Relaxed surfaces of GaB6 (R-3m)

Miller indices refer to the conventional cell with roughly a = 6.3 Å, c = 11.9 Å. A slab's termination, or an adsorbate's site, needn't be the most stable one. Unless it was free, the lattice is the bulk crystal's, which may come from another functional.

A (02-21) slab (48 B and 8 Ga atoms), relaxed in r2SCAN:
56
Lattice="6.2717 0 0 -3.1359 8.16 0 0 0 23.1542" pbc="T T F"
B -1.811 6.348 7.038
B 1.811 6.348 7.038
B 3.136 5.399 7.37
B 3.136 2.37 7.484
B 3.136 7.178 7.573
B -1.618 7.854 7.552
B 1.618 7.854 7.552
Ga 0 3.7 7.753
Ga 0 6.284 7.898
B 2.24 1.06 8.17
B 4.031 1.06 8.17
B 1.753 2.821 8.231
B 4.519 2.821 8.231
B 3.136 3.95 8.287
B 1.744 1.835 9.659
B 4.528 1.835 9.659
B 3.136 0.743 9.827
Ga 3.136 6.769 9.843
B 2.138 3.57 9.851
B 4.134 3.57 9.851
B 0 5.803 9.945
Ga 0 1.474 10.612
B 3.136 2.326 10.577
B -0.977 4.557 10.743
B 0.977 4.557 10.743
B 0 7.441 10.799
B -1.375 6.308 10.857
B 1.375 6.308 10.857
B -1.375 5.329 12.297
B 1.375 5.329 12.297
B 0 4.196 12.356
B -0.977 7.081 12.411
B 0.977 7.081 12.411
Ga 3.136 2.004 12.543
B 0 1.152 12.577
B 0 5.835 13.209
B 0 2.734 13.328
Ga 3.136 4.868 13.311
B -2.138 8.067 13.303
B 2.138 8.067 13.303
B 1.392 1.642 13.495
B 4.88 1.642 13.495
B 1.383 0.656 14.923
B 4.889 0.656 14.923
B 3.136 7.688 14.867
B -0.895 2.418 14.984
B 0.895 2.418 14.984
Ga 0 5.353 15.256
Ga 0 7.937 15.401
B 1.618 3.784 15.602
B 4.654 3.784 15.602
B 3.136 4.459 15.582
B 0 1.107 15.67
B 3.136 6.238 15.784
B -1.811 5.29 16.116
B 1.811 5.29 16.116

A (10-11) slab (36 B and 6 Ga atoms), relaxed in r2SCAN:
42
Lattice="5.3795 0 0 -1.7235 5.0959 0 0 0 27.476" pbc="T T F"
Ga 3.517 1.336 6.98
B 1.743 2.609 7.351
B 0.287 3.653 7.512
B 0.097 2.06 7.865
B 1.736 4.344 7.865
B 1.548 1.463 8.755
B 2.767 3.161 8.755
B -0.862 3.31 8.813
B 0.245 4.852 8.813
B 0.123 2.067 9.614
B 1.737 4.317 9.614
B 1.705 2.636 10.093
B 0.285 3.655 10.402
Ga 4.717 0.476 10.664
Ga 2.442 2.107 11.908
B -0.102 3.933 12.109
B -1.552 4.973 12.431
B 1.739 0.421 12.892
B 3.814 3.314 12.892
B -0.084 2.716 13.657
B 1.056 4.305 13.657
B 0.293 0.993 13.819
B 2.809 4.5 13.819
B 1.775 0.396 14.584
B 3.849 3.288 14.584
B 0.038 3.832 15.045
B -1.412 4.873 15.367
Ga 3.146 1.602 15.568
Ga 0.872 3.234 16.812
B 5.304 0.054 17.074
B 3.883 1.073 17.383
B 0.086 1.642 17.862
B 2.128 4.488 17.862
B 1.071 0.4 18.663
B 2.822 0.549 18.721
B 4.04 2.247 18.721
B 3.62 3.953 18.663
B 0.112 1.649 19.611
B 2.129 4.462 19.611
B 5.301 0.056 19.964
B 3.846 1.1 20.125
Ga 2.071 2.374 20.496

A (10-10) slab (72 B and 12 Ga atoms), relaxed in r2SCAN:
84
Lattice="6.2717 0 0 0 11.935 0 0 0 24.8029" pbc="T T F"
B 3.136 2.085 7.422
Ga 0 0.315 7.767
B 1.327 6.321 7.84
B 4.945 6.321 7.84
B 3.136 0.43 8.044
B 1.461 4.718 8.031
B 4.811 4.718 8.031
B 1.727 1.533 8.098
B 4.544 1.533 8.098
B 2.235 3.277 8.318
B 4.037 3.277 8.318
B 0 5.452 8.325
B 0 7.243 8.279
Ga 3.136 10.288 8.486
Ga 3.136 6.33 8.684
B 0 10.374 8.88
B 0 8.528 9.406
B 2.128 0.578 9.572
B 4.143 0.578 9.572
B 1.745 2.285 9.684
B 4.526 2.285 9.684
B 1.349 9.663 9.7
B 4.923 9.663 9.7
B 3.136 3.304 10.084
B 0.95 11.368 10.111
B 5.322 11.368 10.111
B 3.136 1.63 10.521
Ga 0 5.34 10.584
Ga 0 2.495 10.705
B 3.136 6.229 10.787
B 1.006 8.519 11.029
B 5.265 8.519 11.029
B 1.363 10.23 11.329
B 4.909 10.23 11.329
B 3.136 4.514 11.356
B 1.765 5.597 11.624
B 4.506 5.597 11.624
B 2.16 7.36 11.748
B 4.111 7.36 11.748
B 0 11.324 11.741
B 0 9.533 12.096
Ga 3.136 10.342 12.277
Ga 3.136 1.593 12.526
B 0 2.402 12.707
B 0 0.611 13.062
B 2.16 4.575 13.055
B 4.111 4.575 13.055
B 1.765 6.338 13.179
B 4.506 6.338 13.179
B 3.136 7.421 13.447
B 1.363 1.705 13.474
B 4.909 1.705 13.474
B 1.006 3.416 13.774
B 5.265 3.416 13.774
B 3.136 5.706 14.016
Ga 0 9.44 14.098
Ga 0 6.595 14.219
B 3.136 10.305 14.282
B 0.95 0.567 14.691
B 5.322 0.567 14.691
B 3.136 8.631 14.719
B 1.349 2.272 15.103
B 4.923 2.272 15.103
B 1.745 9.65 15.119
B 4.526 9.65 15.119
B 2.128 11.357 15.231
B 4.143 11.357 15.231
B 0 3.407 15.397
B 0 1.561 15.923
Ga 3.136 5.605 16.119
Ga 3.136 1.647 16.316
B 0 4.692 16.524
B 0 6.483 16.478
B 2.235 8.658 16.485
B 4.037 8.658 16.485
B 1.727 10.402 16.705
B 4.544 10.402 16.705
B 1.461 7.217 16.772
B 4.811 7.217 16.772
B 3.136 11.505 16.759
B 1.327 5.614 16.963
B 4.945 5.614 16.963
Ga 0 11.62 17.036
B 3.136 9.85 17.381

A (10-14) slab (48 B and 8 Ga atoms), relaxed in r2SCAN with the first 22 atoms held:
56
Lattice="6.2717 0 0 0 8.2627 0 0 0 24.1887" pbc="T T F"
Ga 0 4.994 10.159
Ga 3.136 2.997 10.284
B 0.978 0.432 10.547
B 5.294 0.432 10.547
B 3.136 6.075 10.71
B 1.356 2.14 10.857
B 4.915 2.14 10.857
B 0 3.149 11.069
B 0 0.081 11.988
B 1.356 1.09 12.2
B 4.915 1.09 12.2
B 3.136 5.418 12.347
B 0.978 2.798 12.51
B 5.294 2.798 12.51
Ga 3.136 0.233 12.774
Ga 0 6.499 12.899
B 2.158 3.934 13.163
B 4.113 3.934 13.163
B 0 1.314 13.325
B 1.78 5.642 13.472
B 4.492 5.642 13.472
B 3.136 6.652 13.684
B 3.136 6.391 7.443
Ga 0 7.519 7.753
Ga 3.136 1.546 8.046
B 0.847 4.044 7.974
B 5.425 4.044 7.974
B 2.174 5.109 8.08
B 4.098 5.109 8.08
B 1.781 6.868 8.238
B 4.49 6.868 8.238
B 0 2.704 8.284
B 3.136 7.839 8.338
B 1.523 2.513 8.828
B 4.749 2.513 8.828
B 3.136 4.846 9.534
B 1.739 5.854 9.674
B 4.533 5.854 9.674
B 0 1.774 9.798
B 2.168 7.576 9.861
B 4.103 7.576 9.861
B 3.136 3.565 14.663
B 1.707 4.549 14.837
B 4.565 4.549 14.837
B 0 0.713 14.916
B 2.049 6.347 15.092
B 4.223 6.347 15.092
B 3.136 5.08 15.543
B 0.924 7.517 15.636
B 5.348 7.517 15.636
Ga 3.136 1.673 15.728
Ga 0 3.694 15.653
B 1.356 0.864 16.08
B 4.915 0.864 16.08
B 0 1.795 16.374
B 0 0.155 16.74

A (11-26) slab (84 B and 14 Ga atoms), relaxed in r2SCAN:
98
Lattice="8.2627 0 0 3.5023 9.7643 0 0 0 25.5956" pbc="T T F"
B 8.684 2.482 7.019
B 2.036 2.326 7.286
B 9.504 8.558 7.473
B 8.009 7.943 7.553
B 7.769 1.401 7.922
Ga 4.018 1.973 7.928
Ga 1.709 0.241 8.093
B 6.594 0.197 8.135
B 9.444 3.56 8.055
B 8.306 9.763 8.201
B 7.865 3.181 8.348
B 6.867 8.744 8.327
Ga 2.001 5.372 8.413
B 9.217 7.164 8.486
B 5.264 5.148 8.637
B 3.937 6.114 8.66
B 0.919 2.075 8.912
B 10.351 8.387 8.959
B 6.567 4.035 9.097
B 4.837 3.499 9.203
B 7.61 7.277 9.229
B 6.611 5.88 9.643
Ga 4.002 8.102 9.698
B 9.338 9.605 9.714
B 3.837 4.795 9.8
B 7.65 9.105 9.862
B 4.898 6.192 10.058
B 9.18 7.913 10.228
B 1.653 1.465 10.387
B 5.9 3.165 10.533
Ga 6.729 1.309 10.74
B 6.946 4.541 10.751
B 3.078 0.308 10.866
B 4.185 3.475 10.943
B 4.844 9.552 10.984
B 5.919 5.793 11.328
B 3.075 2.165 11.373
Ga 8.761 4.241 11.513
B 4.213 5.309 11.478
B 8.607 1.077 11.578
B 1.379 2.424 11.811
B 9.839 7.417 11.806
B 5.675 4.186 12.002
Ga 6.739 7.378 12.323
B 5.911 9.248 12.313
B 3.066 6.297 12.361
B 3.418 0.833 12.51
B 9.633 5.806 12.51
B 4.197 9.489 12.673
B 3.08 8.159 12.922
B 2.404 2.077 13.086
B 8.619 7.049 13.086
B 0.709 1.586 13.235
Ga 5.299 0.505 13.273
B 9.628 8.4 13.283
B 6.362 3.696 13.594
B 2.198 0.466 13.79
B 2.395 5.459 13.785
B 3.431 6.806 14.017
B 7.825 2.574 14.117
Ga 3.276 3.642 14.083
B 8.962 5.718 14.223
B 6.119 2.089 14.267
B 10.696 8.095 14.612
B 7.852 4.408 14.653
B 8.959 7.575 14.73
B 5.092 3.342 14.845
Ga 5.308 6.573 14.855
B 6.137 4.717 15.063
B 10.384 6.417 15.208
B 6.359 9.734 15.367
B 7.14 1.691 15.537
B 7.89 8.542 15.734
B 8.201 3.088 15.796
B 6.201 8.042 15.882
Ga 11.537 9.546 15.897
B 5.426 2.003 15.952
B 4.427 0.606 16.367
B 7.201 4.384 16.393
B 5.471 3.847 16.499
B 5.188 9.26 16.637
B 2.855 5.808 16.684
B 8.1 1.769 16.936
B 6.773 2.735 16.958
B 2.82 0.719 17.11
Ga 1.774 2.511 17.182
B 4.172 4.701 17.247
B 8.672 8.903 17.268
B 7.234 7.885 17.395
B 2.593 4.322 17.541
Ga 10.329 7.642 17.503
B 5.443 7.686 17.461
Ga 8.019 5.91 17.667
B 4.268 6.482 17.674
B 7.53 9.704 18.043
B 6.036 9.089 18.122
B 10.001 5.557 18.31
B 3.353 5.401 18.577

A (10-17) slab (84 B and 14 Ga atoms), relaxed in r2SCAN with the first 37 atoms held:
98
Lattice="6.2717 0 0 -3.1359 13.2832 0 0 0 25.2037" pbc="T T F"
Ga 0 3.106 10.617
B 1.356 0.171 10.74
B 4.915 0.171 10.74
B 2.158 5.673 10.863
B 4.113 5.673 10.863
B 0 1.119 11.147
B 0 8.274 11.22
B 3.136 4.057 11.371
B 3.136 11.212 11.444
B -0.978 6.658 11.727
B 0.978 6.658 11.727
B -1.78 12.161 11.85
B 1.78 12.161 11.85
Ga 3.136 9.225 11.973
Ga 0 11.207 12.244
B -1.356 8.272 12.367
B 1.356 8.272 12.367
B 0.978 0.491 12.49
B 5.294 0.491 12.49
B 3.136 3.092 12.846
B 0 9.22 12.773
B 3.136 12.158 12.997
B 0 6.03 13.07
B 2.158 1.476 13.354
B 4.113 1.476 13.354
B -1.356 6.979 13.477
B 1.356 6.979 13.477
Ga 0 4.043 13.6
Ga 3.136 6.025 13.871
B 1.78 3.089 13.994
B 4.492 3.089 13.994
B -0.978 8.592 14.117
B 0.978 8.592 14.117
B 3.136 4.038 14.4
B 3.136 11.193 14.473
B 0 6.976 14.624
B 3.136 0.848 14.697
Ga 3.136 10.217 6.928
B -1.144 10.133 7.489
B 1.144 10.133 7.489
B 0 11.317 7.743
Ga 0 13.277 7.92
B 0 8.511 8.097
B 0.853 2.59 8.241
B 5.419 2.59 8.241
B 3.136 5.031 8.295
B 0 1.237 8.356
Ga 0 6.455 8.448
B 2.139 3.655 8.578
B 4.133 3.655 8.578
B 1.52 0.898 8.822
B 4.752 0.898 8.822
B -1.399 9.153 8.81
B 1.399 9.153 8.81
B 1.699 5.354 9.1
B 4.572 5.354 9.1
Ga 3.136 8.239 9.161
B -1.002 10.814 9.168
B 1.002 10.814 9.168
B 3.136 6.238 9.475
B 3.136 13.271 9.628
B 0 9.202 9.788
B 3.136 3.129 9.937
B -2.177 11.76 10.089
B 2.177 11.76 10.089
Ga 3.136 1.176 10.297
B 1.741 4.055 10.29
B 4.531 4.055 10.29
B -2.153 9.546 15.009
B 2.153 9.546 15.009
B 1.778 1.796 15.104
B 4.494 1.796 15.104
Ga 0 12.179 15.385
Ga 0 0.903 15.509
B -1.768 11.19 15.56
B 1.768 11.19 15.56
B 2.154 3.421 15.762
B 4.117 3.421 15.762
B 3.136 12.181 15.914
B 0 6.023 16.036
B 3.136 1.877 16.236
B 3.136 8.912 16.407
B -0.934 4.449 16.478
B 0.934 4.449 16.478
B -1.713 9.901 16.747
B 1.713 9.901 16.747
Ga 3.136 6.859 17.046
B -1.357 5.956 17.211
B 1.357 5.956 17.211
B 3.136 0.565 17.304
B -2.188 11.638 17.281
B 2.188 11.638 17.281
Ga 0 8.87 17.362
B 3.136 10.23 17.554
B 0 5.145 17.732
B 0 6.84 17.663
B -0.747 12.329 17.872
B 0.747 12.329 17.872

A (11-26) slab (84 B and 14 Ga atoms), relaxed in r2SCAN:
98
Lattice="8.2627 0 0 3.5023 9.7643 0 0 0 25.3857" pbc="T T F"
B 4.688 7.021 6.842
B 1.126 2.653 6.973
B 8.116 3.647 7.157
Ga 7.614 5.586 7.325
B 7.745 2.094 7.372
B 3.335 7.326 7.488
B 0.974 0.942 7.814
Ga 5.399 8.807 7.79
B 2.187 2.115 8.039
B 4.864 6.01 7.974
B 8.843 8.833 8.044
B 8.383 7.229 8.284
B 10.195 7.81 8.317
B 9.423 3.538 8.419
B 7.739 1.06 8.61
Ga 4.018 2.021 8.835
B 7.627 3.062 8.799
B 7.311 8.546 8.78
B 10.105 9.622 8.96
B 4.833 0.177 9.152
B 5.192 5.15 9.348
B 1.035 1.82 9.368
Ga 1.999 5.008 9.564
B 9.409 6.863 9.68
B 6.571 4.011 9.788
B 4.878 3.504 9.951
B 7.66 7.187 9.962
B 10.37 8.251 10.029
B 6.571 5.88 10.337
B 3.834 4.769 10.535
B 7.606 9.027 10.52
B 9.302 9.526 10.566
B 4.868 6.143 10.767
Ga 3.976 7.968 10.763
B 1.631 1.398 10.963
B 9.045 7.873 11.079
B 5.967 3.198 11.253
B 6.994 4.549 11.417
B 3.013 0.196 11.491
Ga 6.711 1.304 11.523
B 4.245 3.416 11.651
B 4.814 9.586 11.704
B 3.119 2.08 12.002
B 5.939 5.782 12.024
B 8.612 1.117 12.244
B 4.217 5.315 12.206
Ga 8.83 4.291 12.253
B 1.425 2.435 12.395
B 5.81 4.18 12.712
B 9.729 7.425 12.673
B 5.851 9.17 12.991
B 3.425 0.724 13.141
Ga 6.709 7.313 13.132
B 3.06 6.289 13.179
B 9.6 5.822 13.362
B 4.158 9.524 13.384
B 2.463 2.019 13.682
B 3.032 8.189 13.735
Ga 5.326 0.536 13.863
B 0.761 1.644 13.895
B 8.545 7.056 13.969
B 9.573 8.406 14.133
B 6.495 3.731 14.307
B 2.143 0.442 14.423
Ga 3.301 3.636 14.622
B 2.409 5.461 14.619
B 6.238 2.079 14.82
B 7.933 2.578 14.865
B 3.443 6.836 14.851
B 8.968 5.724 15.048
B 5.169 3.354 15.357
B 7.879 4.418 15.423
B 10.661 8.1 15.435
B 8.968 7.594 15.597
B 6.131 4.742 15.706
Ga 5.278 6.596 15.822
B 2.74 0.021 16.018
B 10.347 6.455 16.038
B 7.204 1.663 16.234
B 5.435 1.983 16.426
B 8.228 3.058 16.606
B 7.912 8.542 16.586
Ga 11.521 9.584 16.551
B 4.298 0.78 16.776
B 6.116 8.066 16.966
B 5.345 3.795 17.069
B 7.157 4.376 17.101
B 6.696 2.772 17.342
B 5.09 9.489 17.347
B 2.413 5.594 17.412
B 2.801 0.898 17.572
Ga 1.877 2.798 17.596
B 3.942 4.278 17.898
B 7.795 9.511 18.013
Ga 7.926 6.019 18.061
B 7.424 7.958 18.229
B 6.151 8.951 18.413
B 2.589 4.583 18.544

A (12-35) slab (84 B and 14 Ga atoms), relaxed in r2SCAN:
98
Lattice="5.3795 0 0 -1.7235 16.1856 0 0 0 24.6358" pbc="T T F"
B 1.758 1.056 7.297
B -1.146 11.559 7.272
B 0.025 12.637 7.502
B 0.934 2.309 7.618
Ga 3.476 8.053 7.603
B 3.685 10.015 7.681
B 3.989 4.615 7.872
B 0.045 5.403 7.891
Ga 0.559 14.56 7.966
B 1.183 11.538 8.071
B 0.729 0.339 8.174
B 0.132 3.704 8.197
B 2.778 11.296 8.214
B 3.954 6.222 8.332
B -0.108 10.081 8.278
B 3.9 12.518 8.786
Ga 2.994 1.732 8.934
B 3.914 3.56 9.147
B 0.159 6.523 9.128
B -0.081 11.631 9.073
B 1.193 5.003 9.16
B 2.93 5.063 9.245
Ga 0.846 8.491 9.218
B 3.572 15.687 9.341
B 3.942 10.542 9.388
B 2.009 14.845 9.422
B 3.512 13.917 9.704
B 0.113 3.835 9.977
B 3.801 0.229 10.102
B 4.028 6.385 10.204
Ga 1.513 11.803 10.409
B 0.122 5.465 10.517
B 4.029 4.496 10.704
B -0.717 15.093 10.745
B 3.607 9.674 10.84
B 2.074 13.756 10.761
B -0.01 0.359 10.876
B 2.066 8.772 10.887
B 1.046 15.18 10.929
Ga 0.77 2.224 11.029
B 3.583 7.816 11.178
B 3.628 13.849 11.484
B 2.139 10.326 11.676
B 3.913 0.238 11.876
Ga 1.325 5.807 12.105
B 2.132 7.695 12.223
B -0.66 9.029 12.227
B 3.628 15.443 12.168
B 3.615 3.663 12.258
B 1.078 9.103 12.408
B 3.666 10.437 12.412
B 2.183 14.469 12.378
B 2.169 2.689 12.468
Ga -0.907 12.325 12.531
B 3.608 1.709 12.76
B 3.659 7.806 12.96
B 2.169 4.283 13.152
B 2.215 10.316 13.458
Ga -0.352 15.908 13.606
B 4.752 2.952 13.707
B 3.732 9.36 13.749
B 2.152 1.587 13.759
B 2.191 8.458 13.796
B 1.135 3.039 13.89
B 3.723 4.376 13.875
B 1.769 13.636 13.932
B 0.296 12.667 14.119
Ga 4.285 6.33 14.227
B 1.77 11.747 14.432
B 3.72 1.717 14.534
B 0.306 14.298 14.658
B 2.285 4.215 14.932
B 3.788 3.287 15.214
B 1.856 7.59 15.248
B 2.225 2.445 15.295
Ga -0.428 9.641 15.418
B 2.868 13.069 15.391
B 0.259 11.609 15.508
B -0.775 13.129 15.475
B 1.883 14.572 15.489
B 0.499 6.501 15.563
Ga 4.527 0.214 15.702
B 1.898 5.614 15.85
B 1.844 11.91 16.304
B 3.019 6.836 16.422
B 0.526 8.051 16.357
B 0.286 14.428 16.439
B 1.413 1.608 16.462
B 4.614 6.594 16.565
Ga -0.14 3.572 16.67
B 0.373 12.729 16.745
B 1.809 13.517 16.764
B 2.112 8.117 16.954
Ga 2.322 10.079 17.032
B -0.516 15.824 17.018
B 0.393 5.495 17.134
B 0.383 0.89 17.339
B 1.564 6.573 17.364
